Relaxed point defects in LuB3C3 (P-62m)

Each is one defect in a periodic cell, named by the atoms that it adds and removes. Nearby atoms may have rearranged, and its site needn't be the most stable one. Unless it was free, the lattice is the bulk crystal's, which may come from another functional.

One interstitial Lu atom (B36C36Lu13, charge +3), relaxed in r2SCAN:
85
Lattice="9.4346 0 -3.9656 -4.7173 8.1706 -3.9656 4.7173 8.1706 3.9656" pbc="T T T"
B 1.626 8.164 -6.068
C 5.47 9.508 -6.122
B 6.303 8.122 -6.028
B 3.895 9.568 -5.966
B 6.242 10.907 -6.028
B 6.274 5.479 -5.93
C 5.486 6.807 -5.868
B 3.901 6.744 -5.816
C 3.148 8.16 -5.848
Lu 7.082 4.067 -3.969
Lu 0.412 7.967 -3.966
Lu 4.759 8.232 -3.951
Lu 9.364 8.176 -3.958
Lu 9.061 16.085 -3.961
Lu 7.099 12.177 -3.949
C 5.509 1.345 -2.076
C 0.801 4.103 -2.064
B 1.551 5.499 -2.086
C 3.143 5.453 -2.07
C -1.537 8.157 -2.15
B -0.75 9.566 -2.065
C -1.581 10.932 -2.141
C 5.506 14.982 -2.091
B 6.266 2.687 -1.998
C 7.852 2.734 -1.965
B -0.742 4.084 -1.997
C 5.516 4.087 -1.99
B 8.682 4.087 -1.963
C -1.575 5.435 -1.978
C 7.845 5.429 -1.998
B 6.259 5.491 -1.998
B -0.798 6.761 -2.005
B 3.92 6.784 -2.008
C 5.496 6.831 -1.978
B 8.612 6.757 -2.003
C 10.2 6.825 -1.983
C 3.17 8.181 -1.991
B 6.337 8.17 -1.982
C 7.868 8.169 -2.003
B 11.035 8.171 -2.012
C 5.498 9.531 -1.987
C 10.208 9.516 -1.988
B 3.906 9.591 -1.994
B 8.627 9.576 -1.987
B 10.986 10.847 -1.997
B 1.556 10.863 -1.97
C 3.136 10.918 -1.992
B 6.266 10.856 -1.968
C 7.862 10.903 -1.98
B -0.738 12.269 -1.994
C 0.798 12.26 -1.98
B 3.983 12.262 -1.993
C 5.524 12.255 -1.974
B 8.712 12.252 -1.993
C 10.246 12.254 -1.999
C 3.138 13.609 -1.986
B 6.273 13.643 -2.01
C 7.857 13.594 -1.986
B 1.551 13.655 -1.998
B 3.919 14.93 -1.962
B 3.964 1.392 -1.913
B 1.526 2.737 -1.913
B 3.98 4.101 -1.948
C 10.224 4.1 -1.915
C 0.795 6.82 -1.883
B 1.647 8.178 -1.862
C 0.797 9.519 -1.925
C 3.139 2.766 -1.801
B 10.966 5.505 -1.846
Lu 2.36 1.365 -0.008
Lu 7.059 4.091 -0.005
Lu 2.328 4.53 0.007
Lu 9.347 8.155 -0.027
Lu 4.734 8.25 -0.021
Lu 7.145 12.206 -0.015
Lu 2.371 12.265 -0.004
B 3.896 6.764 1.876
C 5.484 6.815 1.904
C 3.142 8.166 1.88
B 3.892 9.565 2.006
C 3.139 10.905 1.983
C 3.131 5.448 2.098
B 6.3 8.125 2.053
C 7.9 8.158 2.146
C 5.472 9.51 2.146

One interstitial Lu atom (B36C36Lu13, charge +1, atomic moments summing to 1.2 μB), loosely relaxed in r2SCAN:
85
Lattice="9.4346 0 -3.9656 -4.7173 8.1706 -3.9656 4.7173 8.1706 3.9656" pbc="T T T"
C 5.477 9.51 -6.08
B 6.3 8.125 -6.026
B 1.632 8.165 -6.041
B 3.901 9.57 -5.969
B 6.247 10.905 -6.026
B 6.266 5.474 -5.943
C 5.481 6.797 -5.892
C 3.156 8.16 -5.861
B 3.904 6.74 -5.837
Lu 7.078 4.081 -3.968
Lu 0.355 8.02 -3.966
Lu 4.767 8.216 -3.969
Lu 9.371 8.19 -3.968
Lu 7.095 12.184 -3.967
Lu 9.121 16.107 -3.964
B 1.548 5.5 -2.072
C 3.144 5.45 -2.069
C -1.54 8.16 -2.111
B -0.753 9.562 -2.066
C -1.582 10.927 -2.112
C 5.505 14.981 -2.076
C 5.522 1.346 -2.042
B 6.274 2.687 -1.995
C 7.857 2.738 -1.991
B -0.746 4.09 -1.997
C 0.794 4.108 -2.045
B 3.983 4.098 -1.96
C 5.52 4.089 -1.98
B 8.688 4.092 -1.975
C -1.58 5.435 -2.001
C 7.848 5.437 -1.99
B 6.264 5.492 -1.989
B -0.802 6.763 -2.006
B 3.921 6.783 -2.006
C 5.499 6.83 -1.977
B 8.619 6.767 -1.982
C 10.2 6.83 -1.968
C 3.174 8.179 -1.99
B 6.336 8.17 -1.979
C 7.871 8.174 -1.987
B 11.034 8.173 -2.004
C 5.498 9.526 -1.991
C 10.205 9.518 -1.982
B 3.912 9.581 -1.994
B 8.625 9.571 -1.981
B 10.982 10.849 -1.988
B 1.56 10.858 -1.978
C 3.141 10.914 -1.985
B 6.267 10.854 -1.98
C 7.855 10.901 -1.983
B 8.699 12.248 -1.988
B -0.738 12.263 -2.005
C 0.8 12.255 -1.997
B 3.982 12.257 -1.988
C 5.522 12.253 -1.992
C 10.237 12.25 -1.988
C 3.137 13.606 -1.973
B 6.272 13.641 -2.016
C 7.853 13.59 -1.982
B 1.549 13.65 -1.996
B 3.919 14.931 -1.962
B 3.963 1.392 -1.907
B 1.531 2.736 -1.914
C 3.139 2.758 -1.854
C 10.223 4.109 -1.927
B 10.965 5.503 -1.866
C 0.791 6.825 -1.891
B 1.646 8.179 -1.875
C 0.805 9.52 -1.934
Lu 2.351 1.365 -0.005
Lu 7.073 4.089 -0.006
Lu 2.32 4.462 0.001
Lu 4.74 8.239 -0.002
Lu 9.365 8.185 0
Lu 7.109 12.209 -0.003
Lu 2.359 12.259 -0.007
B 3.897 6.759 1.889
C 5.479 6.805 1.916
C 3.141 8.169 1.892
B 3.892 9.568 2.007
C 3.134 10.908 1.992
C 3.129 5.443 2.075
B 6.298 8.128 2.05
C 7.894 8.161 2.112
C 5.475 9.509 2.111

One interstitial Lu atom (B36C36Lu13, charge +2, atomic moments summing to 0.6 μB), loosely relaxed in r2SCAN:
85
Lattice="9.4346 0 -3.9656 -4.7173 8.1706 -3.9656 4.7173 8.1706 3.9656" pbc="T T T"
C 5.475 9.505 -6.113
B 6.305 8.123 -6.013
B 1.632 8.166 -6.041
B 3.903 9.568 -5.97
B 6.25 10.909 -6.023
B 6.273 5.476 -5.932
C 5.487 6.802 -5.865
C 3.157 8.159 -5.85
B 3.904 6.741 -5.823
Lu 7.076 4.063 -3.969
Lu 0.359 8.014 -3.968
Lu 4.757 8.222 -3.953
Lu 9.371 8.196 -3.965
Lu 7.095 12.18 -3.956
Lu 9.077 16.095 -3.961
C 0.796 4.107 -2.057
C 3.144 5.45 -2.078
B 1.55 5.499 -2.087
C -1.54 8.157 -2.13
B -0.75 9.565 -2.072
C -1.583 10.928 -2.106
C 5.507 14.981 -2.071
C 5.518 1.343 -2.044
B 6.273 2.683 -1.996
C 7.857 2.734 -1.987
B -0.744 4.087 -2
B 3.982 4.097 -1.965
C 5.518 4.085 -1.983
B 8.688 4.089 -1.978
C -1.578 5.435 -1.986
C 7.848 5.432 -2.002
B 6.263 5.489 -1.995
B -0.798 6.761 -2.005
B 3.921 6.782 -2.001
C 5.497 6.828 -1.971
B 8.616 6.762 -1.994
C 10.201 6.826 -1.975
C 3.174 8.18 -1.984
B 6.337 8.168 -1.975
C 7.87 8.169 -1.995
B 11.033 8.173 -2.005
C 5.499 9.528 -1.986
C 10.206 9.517 -1.981
B 3.911 9.586 -1.994
B 8.626 9.573 -1.98
B 10.984 10.847 -2.002
B 1.56 10.86 -1.978
C 3.14 10.916 -1.992
B 6.268 10.854 -1.975
C 7.858 10.9 -1.978
B -0.736 12.265 -1.99
C 0.801 12.258 -1.997
B 3.984 12.259 -1.994
C 5.524 12.254 -1.988
B 8.706 12.251 -1.992
C 10.241 12.252 -2.002
C 3.138 13.606 -1.988
B 6.274 13.642 -2.015
C 7.857 13.592 -1.991
B 1.553 13.651 -2.01
B 3.919 14.929 -1.959
B 3.964 1.392 -1.904
B 1.533 2.74 -1.917
C 3.133 2.758 -1.858
C 10.226 4.104 -1.916
C 0.794 6.822 -1.895
B 1.648 8.178 -1.877
C 0.804 9.518 -1.935
B 10.967 5.504 -1.847
Lu 2.338 1.373 -0.008
Lu 7.071 4.082 -0.013
Lu 2.334 4.512 0.005
Lu 9.354 8.174 -0.002
Lu 4.729 8.257 -0.013
Lu 7.119 12.21 -0.009
Lu 2.365 12.267 -0.009
B 3.896 6.762 1.883
C 5.482 6.81 1.904
C 3.14 8.168 1.89
B 6.301 8.123 2.042
B 3.891 9.566 2.016
C 3.136 10.906 1.976
C 3.132 5.446 2.097
C 7.892 8.157 2.124
C 5.468 9.508 2.155

One interstitial B atom (B37C36Lu12, charge +1), loosely relaxed in r2SCAN:
85
Lattice="9.4346 0 -3.9656 -4.7173 8.1706 -3.9656 4.7173 8.1706 3.9656" pbc="T T T"
B 6.266 5.487 -5.963
B 3.909 6.786 -5.985
C 3.176 8.183 -6.004
B 3.906 9.568 -5.997
C 5.489 6.823 -5.945
B 1.624 8.181 -5.95
C 5.532 9.515 -5.871
B 6.313 8.118 -5.812
B 6.234 10.899 -5.799
Lu 7.071 4.093 -3.983
Lu -0.15 8.271 -4.02
Lu 4.623 8.149 -3.92
Lu 7.096 12.365 -3.918
B -2.362 9.536 -2.815
B 3.903 1.412 -2.098
B 1.542 2.671 -2.09
C 3.136 2.739 -2.101
C 5.496 1.354 -2.012
B 6.269 2.684 -2
C 7.867 2.737 -2.001
B -0.742 4.087 -1.998
C 0.796 4.082 -2.008
B 3.975 4.082 -2.016
C 5.521 4.086 -2
B 8.696 4.085 -1.994
C 10.238 4.092 -1.971
C -1.588 5.445 -2.007
C 3.123 5.423 -1.964
C 7.856 5.43 -2.001
B 1.539 5.482 -1.982
B 6.265 5.486 -2.002
B 10.999 5.477 -2.023
B -0.803 6.767 -2.032
C 0.761 6.83 -2.035
B 3.894 6.752 -1.975
C 5.488 6.817 -2.006
B 8.627 6.76 -1.984
C 10.227 6.811 -1.986
B 1.602 8.162 -2.026
C 3.142 8.166 -1.988
B 6.339 8.168 -2.011
C 7.883 8.168 -2.009
B 11.077 8.165 -1.985
C 0.781 9.514 -1.986
C 5.49 9.518 -2.012
C 10.221 9.514 -2.018
B 3.901 9.575 -1.99
B 8.627 9.574 -2.017
B 10.986 10.85 -2
B 1.549 10.853 -1.997
C 3.131 10.909 -1.994
B 6.265 10.854 -2.015
C 7.854 10.914 -2.004
C 0.793 12.245 -2.008
B -0.744 12.26 -2.026
B 3.979 12.258 -1.999
C 5.519 12.266 -2.01
B 8.701 12.26 -1.982
C 10.239 12.261 -2
C 3.134 13.602 -1.996
C 7.857 13.623 -1.973
B 1.549 13.654 -1.999
B 6.259 13.678 -1.967
B 3.907 14.941 -2.029
C 5.492 15.012 -1.966
C -1.572 8.203 -1.909
C -1.604 10.878 -1.888
B -0.754 9.577 -1.848
Lu 0.16 0.081 -0.051
Lu 2.343 3.902 -0.043
Lu 7.076 4.099 -0.018
Lu 0.062 8.105 0.039
Lu 4.693 8.146 -0.037
Lu 9.483 8.167 -0.038
Lu 2.361 12.251 -0.016
Lu 7.061 12.292 -0.029
C 7.882 8.17 1.834
C 3.139 5.417 1.928
B 6.351 8.168 1.866
C 5.495 9.516 1.855
B 3.913 9.573 1.944
B 3.918 6.761 1.981
C 5.502 6.821 1.962
C 3.178 8.166 1.99
C 3.135 10.91 1.977

C in place of one Lu atom (B36C37Lu11, charge -1), loosely relaxed in r2SCAN:
84
Lattice="9.4346 0 -3.9656 -4.7173 8.1706 -3.9656 4.7173 8.1706 3.9656" pbc="T T T"
C 5.265 9.113 -6.906
B 6.322 8.033 -6.163
B 3.797 9.493 -6.157
B 3.9 6.75 -6.007
B 1.606 8.145 -5.963
C 3.138 8.12 -5.961
B 6.256 5.462 -5.945
C 5.466 6.776 -5.95
B 6.324 10.951 -5.847
C 5.542 9.603 -5.681
Lu 7.06 4.075 -3.993
Lu 0.004 8.149 -4.01
Lu 4.698 8.144 -3.989
Lu 7.118 12.335 -3.894
C 7.857 2.714 -2.053
C 5.49 6.802 -2.051
C -1.579 8.161 -2.076
C 3.148 8.156 -2.062
C 5.485 9.503 -2.06
C 5.497 1.335 -2.018
B 3.903 1.383 -1.996
B 1.538 2.66 -1.978
B 6.268 2.667 -2.001
B -0.75 4.068 -1.98
B 3.977 4.069 -1.955
C 5.518 4.071 -1.985
B 8.692 4.06 -2
C -1.592 5.425 -2.002
C 3.13 5.423 -1.965
C 7.854 5.41 -2.004
B 1.537 5.477 -1.964
B 6.263 5.469 -2.014
B 10.999 5.493 -1.956
B 8.624 6.748 -2.002
B -0.821 6.76 -2.013
C 0.765 6.814 -1.999
B 3.903 6.755 -2.028
C 10.206 6.81 -2.001
B 1.607 8.156 -2.027
B 6.325 8.153 -2.038
C 7.869 8.152 -2.012
B 11.066 8.162 -2.049
C 0.757 9.505 -2.017
C 10.201 9.51 -2.015
B -0.827 9.556 -2.017
B 3.9 9.552 -2.043
B 8.62 9.554 -1.997
B 1.534 10.842 -1.995
B 6.256 10.835 -1.983
B 10.984 10.834 -1.993
C 3.124 10.891 -2
C 7.845 10.889 -1.956
C 0.793 12.246 -1.989
B 3.966 12.241 -1.983
C 5.507 12.239 -1.952
C 10.224 12.236 -1.974
B -0.742 12.271 -1.955
C 3.134 13.592 -1.994
B 1.537 13.665 -2.032
B 3.895 14.93 -2.009
C 5.484 14.972 -1.994
C 3.142 2.723 -1.927
C 0.789 4.082 -1.937
C 10.24 4.096 -1.938
C -1.574 10.916 -1.944
B 8.687 12.236 -1.929
B 6.257 13.639 -1.928
C 7.845 13.588 -1.924
Lu 2.359 4.098 -0.013
Lu 7.056 4.097 0.002
Lu 0.001 8.156 -0.013
Lu 4.705 8.165 -0.021
Lu 9.457 8.156 -0.032
Lu 7.059 12.207 0.037
Lu 2.336 12.258 -0.021
C 5.499 6.809 1.825
C 3.144 8.166 1.82
C 5.503 9.528 1.814
B 6.309 8.163 1.932
B 3.916 9.542 1.941
C 3.142 5.445 2.034
B 3.924 6.795 1.959
C 7.867 8.161 1.967
C 3.134 10.89 1.995

C in place of one Lu atom (B36C37Lu11, charge -3), loosely relaxed in r2SCAN:
84
Lattice="9.4346 0 -3.9656 -4.7173 8.1706 -3.9656 4.7173 8.1706 3.9656" pbc="T T T"
B 3.926 6.803 -6.026
B 6.304 8.164 -5.952
B 6.245 10.82 -5.97
B 6.263 5.499 -5.866
B 1.629 8.174 -5.886
B 3.915 9.54 -5.934
C 5.503 6.805 -5.842
C 3.14 8.171 -5.832
C 5.489 9.512 -5.837
Lu 7.106 12.326 -4.057
Lu 4.714 8.146 -3.98
Lu 7.078 4.122 -3.924
Lu 0.037 8.186 -3.94
Lu 9.431 8.157 -3.943
Lu 2.344 12.262 -3.924
B 1.559 2.703 -2.165
C 3.159 2.758 -2.114
C 0.805 4.114 -2.114
C 10.212 4.067 -2.075
B 10.968 5.445 -2.124
C -1.589 10.88 -2.063
B 6.269 10.861 -2.067
C 7.863 10.909 -2.073
B -0.771 12.223 -2.112
C 5.511 12.266 -2.075
B 8.698 12.259 -2.062
C 7.859 13.618 -2.102
B 6.266 13.663 -2.063
B 3.906 1.417 -1.965
C 5.489 1.362 -1.951
B 3.981 4.103 -2.036
B 8.682 4.07 -1.951
C 3.143 5.448 -2.04
B 1.561 5.497 -2.039
B -0.805 6.776 -1.966
C 0.787 6.835 -1.956
B 3.919 6.786 -1.953
C -1.566 8.165 -1.998
C 3.167 8.184 -1.963
B 6.331 8.178 -1.964
C 5.498 9.527 -2.006
C 10.244 9.503 -1.957
B -0.816 9.556 -1.976
B 3.915 9.572 -1.97
B 8.643 9.568 -1.98
B 3.963 12.268 -1.963
C 5.478 14.993 -1.97
B 6.271 2.69 -1.947
C 7.851 2.727 -1.947
B -0.726 4.088 -1.943
C 5.522 4.1 -1.935
C -1.567 5.438 -1.914
C 7.86 5.443 -1.911
B 6.271 5.502 -1.921
C 5.5 6.834 -1.935
B 8.642 6.775 -1.919
C 10.238 6.815 -1.943
B 1.628 8.182 -1.942
C 7.887 8.176 -1.939
B 11.087 8.154 -1.926
C 0.78 9.531 -1.929
B 11.008 10.849 -1.911
B 1.545 10.873 -1.907
C 3.133 10.919 -1.911
C 10.242 12.242 -1.949
C 0.777 12.279 -1.93
C 3.103 13.629 -1.937
B 1.515 13.685 -1.909
B 3.891 14.959 -1.925
Lu 2.278 3.942 -0.099
Lu 7.098 12.297 -0.073
Lu 4.733 8.233 0.057
Lu 9.449 8.195 0.058
Lu 2.364 12.289 0.072
C 3.087 5.353 1.715
B 3.849 6.672 1.822
C 5.527 9.579 1.837
C 5.456 6.889 2.02
C 3.229 8.174 2.007
B 6.308 8.234 2.035
B 3.973 9.577 2.045
C 7.863 8.193 2.082
C 3.159 10.905 2.108
C 4.295 7.44 3.093

C in place of one Lu atom (B36C37Lu11, charge -5), relaxed in r2SCAN:
84
Lattice="9.4346 0 -3.9656 -4.7173 8.1706 -3.9656 4.7173 8.1706 3.9656" pbc="T T T"
C 5.506 6.699 -6.346
B 6.431 8.309 -6.288
B 3.861 6.821 -6.171
B 3.911 9.533 -6.042
C 5.47 9.541 -6.048
C 3.147 8.162 -5.914
B 6.245 10.849 -5.938
B 1.591 8.159 -5.762
B 6.222 5.477 -5.629
Lu 4.973 8.042 -4.182
Lu 2.359 12.209 -3.97
Lu 7.038 12.24 -3.971
Lu 7.096 4.015 -3.898
Lu 9.54 8.192 -3.874
Lu -0.583 8.061 -3.839
C -3.012 7.183 -3.418
C 3.141 8.172 -2.217
C 5.487 9.508 -2.151
B 3.896 9.556 -2.202
B 1.522 13.683 -2.201
B 1.519 2.692 -2.059
B 3.9 6.793 -2.136
C 5.487 6.828 -2.057
C 3.115 13.61 -2.077
C 7.841 13.624 -2.066
B 3.889 1.392 -1.959
C 3.118 2.741 -1.955
C 7.846 2.714 -1.971
B -0.782 4.103 -1.952
C 0.783 4.106 -2.002
B 3.957 4.088 -1.959
B 8.682 4.082 -1.952
C 10.222 4.097 -1.963
C 3.123 5.445 -2.029
B 1.531 5.492 -1.99
B 6.259 5.483 -1.98
B 10.984 5.495 -1.953
B 1.581 8.186 -2.046
B 6.325 8.166 -2.045
B 11.064 8.187 -1.955
B 6.246 10.847 -2.022
C -1.588 10.922 -1.969
C 3.13 10.905 -2.034
C 7.834 10.902 -1.998
B -0.752 12.274 -1.99
C 0.793 12.281 -2.024
C 5.499 12.256 -1.96
B 8.674 12.255 -1.996
B 6.246 13.659 -1.966
B 3.886 14.944 -2.024
C 5.464 1.335 -1.852
B 6.246 2.667 -1.92
C 5.503 4.079 -1.938
C 7.846 5.435 -1.926
C 0.748 6.836 -1.916
B 8.62 6.776 -1.892
C 10.212 6.826 -1.881
C 7.875 8.17 -1.911
C 0.772 9.541 -1.888
C 10.202 9.535 -1.898
B 8.614 9.566 -1.907
B 1.562 10.892 -1.926
B 10.98 10.879 -1.922
B 3.934 12.252 -1.949
C 5.461 14.994 -1.871
B -0.795 9.601 -1.793
C 10.192 12.254 -1.765
C -1.592 5.441 -1.735
B -0.82 6.771 -1.721
C -1.575 8.205 -1.63
Lu 4.627 8.243 -0.132
Lu 2.313 4.075 0.005
Lu 7.082 12.239 -0.014
Lu 9.513 8.181 0.061
Lu 2.059 12.967 0.101
C 5.476 6.826 1.653
C 5.475 9.554 1.708
B 3.904 6.808 1.84
C 3.127 8.191 1.75
B 6.283 8.188 1.791
C 7.841 8.181 1.863
B 3.897 9.583 1.87
C 3.132 5.456 1.964
C 3.113 10.932 2.013

C in place of one Lu atom (B36C37Lu11, charge -2, atomic moments summing to 0.6 μB), loosely relaxed in r2SCAN:
84
Lattice="9.4346 0 -3.9656 -4.7173 8.1706 -3.9656 4.7173 8.1706 3.9656" pbc="T T T"
C 5.291 9.149 -6.831
B 6.311 8.091 -6.121
B 3.861 9.51 -6.107
B 6.253 5.475 -5.959
B 3.901 6.753 -5.992
B 1.618 8.149 -5.962
C 5.468 6.784 -5.904
C 3.138 8.126 -5.904
B 6.309 10.923 -5.866
C 5.525 9.595 -5.522
Lu 7.055 4.083 -4.011
Lu 4.675 8.115 -3.987
Lu 0.023 8.157 -4.016
Lu 7.097 12.301 -3.915
C 7.853 2.722 -2.074
C -1.567 8.16 -2.078
C 5.493 1.338 -2.033
B 3.905 1.384 -2.004
B 1.538 2.657 -1.999
C 3.138 2.725 -1.952
B 6.274 2.67 -2.029
B -0.749 4.071 -2
C 0.792 4.079 -1.96
B 3.977 4.069 -1.969
C 5.518 4.074 -2.003
B 8.684 4.061 -2.017
C 10.236 4.087 -1.971
C -1.587 5.426 -2.025
C 3.13 5.42 -1.969
C 7.85 5.413 -2.014
B 1.539 5.476 -1.975
B 6.26 5.475 -2.014
B 10.996 5.486 -1.976
B 8.623 6.75 -2.005
B -0.819 6.765 -2.027
C 0.77 6.815 -2.001
B 3.902 6.758 -1.993
C 5.487 6.808 -2.01
C 10.208 6.809 -2.007
C 7.872 8.15 -2.014
B 1.611 8.158 -2.011
C 3.152 8.157 -2.01
B 6.322 8.153 -2.012
B 11.064 8.161 -2.047
B -0.823 9.547 -2.021
C 0.762 9.505 -2.012
C 5.48 9.496 -2.015
C 10.2 9.508 -2.02
B 3.902 9.551 -2.011
B 8.619 9.551 -1.999
B 1.536 10.842 -2.007
B 6.253 10.826 -1.977
B 10.981 10.835 -2.009
C -1.581 10.906 -1.975
C 3.122 10.893 -2.008
C 7.842 10.887 -1.968
C 0.791 12.245 -2.007
B 3.965 12.238 -1.999
C 5.509 12.233 -1.968
B 8.685 12.234 -1.959
C 10.222 12.238 -1.999
B -0.746 12.263 -1.975
C 3.134 13.588 -2.013
B 6.257 13.634 -1.959
C 7.844 13.585 -1.962
B 1.538 13.662 -2.043
B 3.898 14.925 -2.01
C 5.486 14.969 -2.003
Lu 2.348 4.07 -0.019
Lu 7.059 4.089 -0.018
Lu -0.005 8.165 -0.018
Lu 4.707 8.172 -0.006
Lu 9.463 8.16 -0.026
Lu 7.058 12.216 0.023
Lu 2.324 12.283 -0.024
C 5.499 6.807 1.836
C 3.146 8.164 1.83
C 5.499 9.522 1.819
C 3.141 5.44 2.023
B 3.922 6.793 1.98
B 6.311 8.16 1.953
C 7.869 8.158 1.973
B 3.915 9.542 1.951
C 3.131 10.892 1.979

C in place of one Lu atom (B36C37Lu11, charge -4, atomic moments summing to 0.6 μB), loosely relaxed in r2SCAN:
84
Lattice="9.4346 0 -3.9656 -4.7173 8.1706 -3.9656 4.7173 8.1706 3.9656" pbc="T T T"
C 5.524 6.672 -6.405
B 6.458 8.319 -6.266
B 3.882 6.805 -6.206
B 3.913 9.534 -6.08
C 5.477 9.541 -6.057
C 3.157 8.157 -5.966
B 6.243 10.852 -5.94
B 1.601 8.155 -5.774
B 6.228 5.457 -5.69
Lu 4.885 8.123 -4.172
Lu 2.334 12.211 -3.953
Lu 7.041 12.245 -3.971
Lu 7.087 3.993 -3.881
Lu -0.582 8.083 -3.837
C -2.982 7.206 -3.431
B 3.893 6.79 -2.168
C 3.135 8.177 -2.228
C 5.482 9.515 -2.164
B 3.887 9.566 -2.185
B 1.515 13.691 -2.164
B 1.513 2.688 -2.056
C 5.486 6.823 -2.12
B 6.327 8.167 -2.086
C 3.116 13.614 -2.072
C 7.845 13.62 -2.061
B 3.888 1.393 -1.954
C 3.115 2.742 -1.953
C 7.846 2.712 -1.959
C 0.775 4.107 -1.979
B 3.954 4.088 -1.961
C 10.22 4.099 -1.964
C 3.116 5.446 -2.033
B 1.526 5.498 -1.979
B 6.254 5.483 -1.977
B 10.978 5.497 -1.955
B 1.577 8.189 -2.041
C -1.588 10.926 -1.962
C 3.124 10.914 -1.995
B 6.243 10.85 -2.025
C 7.832 10.904 -1.989
B -0.755 12.277 -1.987
C 0.789 12.286 -1.973
B 3.938 12.258 -1.954
C 5.497 12.26 -1.964
B 8.665 12.252 -1.976
B 6.246 13.662 -1.963
B 3.886 14.949 -2.02
B 6.245 2.661 -1.905
B -0.779 4.096 -1.909
C 5.499 4.078 -1.932
B 8.68 4.08 -1.933
C 7.84 5.432 -1.911
C 0.746 6.839 -1.908
B 8.615 6.775 -1.883
C 10.209 6.827 -1.865
C 7.872 8.171 -1.915
B 11.068 8.186 -1.942
C 0.771 9.543 -1.868
C 10.202 9.536 -1.879
B 8.613 9.566 -1.898
B 1.554 10.894 -1.892
B 10.976 10.877 -1.918
C 5.464 14.995 -1.871
C 5.465 1.331 -1.841
B -0.797 9.606 -1.768
C 10.191 12.251 -1.771
C -1.605 5.441 -1.702
B -0.827 6.777 -1.709
C -1.566 8.208 -1.613
Lu 4.639 8.222 -0.151
Lu 2.319 4.07 0.002
Lu 7.054 12.237 -0.001
Lu 0.126 8.186 0.106
Lu 9.512 8.184 0.065
Lu 2.202 12.856 0.082
C 5.474 6.828 1.629
C 3.124 8.194 1.725
C 5.473 9.555 1.683
B 3.901 6.808 1.819
B 6.285 8.187 1.769
B 3.894 9.585 1.835
C 7.842 8.182 1.86
C 3.128 5.457 1.959
C 3.113 10.935 1.997

C in place of one B atom (B35C37Lu12, charge +1), loosely relaxed in r2SCAN:
84
Lattice="9.4346 0 -3.9656 -4.7173 8.1706 -3.9656 4.7173 8.1706 3.9656" pbc="T T T"
B 1.626 8.169 -5.954
C 3.171 8.172 -5.953
B 6.283 5.505 -5.949
B 3.928 6.799 -5.943
C 5.54 6.883 -5.945
C 6.302 8.173 -5.947
B 3.921 9.546 -5.948
C 5.533 9.463 -5.946
B 6.281 10.833 -5.942
Lu 2.366 4.097 -3.963
Lu 7.083 4.074 -3.961
Lu 0.002 8.173 -3.985
Lu 2.36 12.25 -3.965
Lu 7.084 12.279 -3.954
Lu 4.712 8.176 -3.922
Lu 9.438 8.171 -3.946
C 5.498 1.343 -1.984
B 3.908 1.405 -1.991
B 1.547 2.683 -1.987
C 3.135 2.74 -1.98
B 6.276 2.669 -1.983
C 7.873 2.722 -1.98
B -0.741 4.086 -1.99
C 0.796 4.089 -1.99
B 3.981 4.084 -1.98
C 5.526 4.08 -1.991
B 8.703 4.073 -1.978
C 10.241 4.062 -1.98
C -1.587 5.436 -1.985
C 3.124 5.436 -1.976
C 7.856 5.424 -1.985
B 1.528 5.495 -1.985
B 6.268 5.483 -1.988
B 10.985 5.476 -1.986
B -0.848 6.775 -1.982
C 0.746 6.837 -1.984
B 3.899 6.762 -1.976
C 5.493 6.821 -1.986
B 8.626 6.759 -1.978
C 10.214 6.817 -1.982
C -1.648 8.169 -1.986
B 1.602 8.17 -1.982
C 3.148 8.17 -1.981
B 6.342 8.172 -1.982
C 7.88 8.171 -1.985
B 11.058 8.17 -1.981
C 0.742 9.503 -1.986
C 5.491 9.523 -1.987
C 10.212 9.524 -1.988
B -0.852 9.563 -1.984
B 3.897 9.576 -1.974
B 8.625 9.58 -1.984
B 1.525 10.842 -1.986
C -1.588 10.906 -1.977
C 3.122 10.905 -1.979
B 6.268 10.857 -1.98
C 7.857 10.918 -1.977
B 10.982 10.863 -1.988
B -0.741 12.254 -1.988
C 0.796 12.253 -1.99
B 3.979 12.254 -1.986
C 5.524 12.262 -1.983
B 8.702 12.269 -1.978
C 10.24 12.282 -1.984
C 3.135 13.603 -1.988
C 7.878 13.626 -1.979
B 1.548 13.656 -1.988
B 6.28 13.667 -1.979
B 3.911 14.933 -1.989
C 5.502 14.996 -1.982
Lu 2.352 4.096 -0.011
Lu 4.719 8.166 -0.003
Lu 9.441 8.172 -0.007
Lu 2.355 12.253 -0.013
C 3.135 5.429 1.974
B 3.905 6.762 1.977
C 5.495 6.822 1.995
C 3.162 8.172 1.981
B 6.345 8.17 1.981
C 7.883 8.17 1.971
C 5.493 9.521 1.986
B 3.903 9.581 1.973
C 3.132 10.915 1.976
Lu 4.716 8.18 3.928
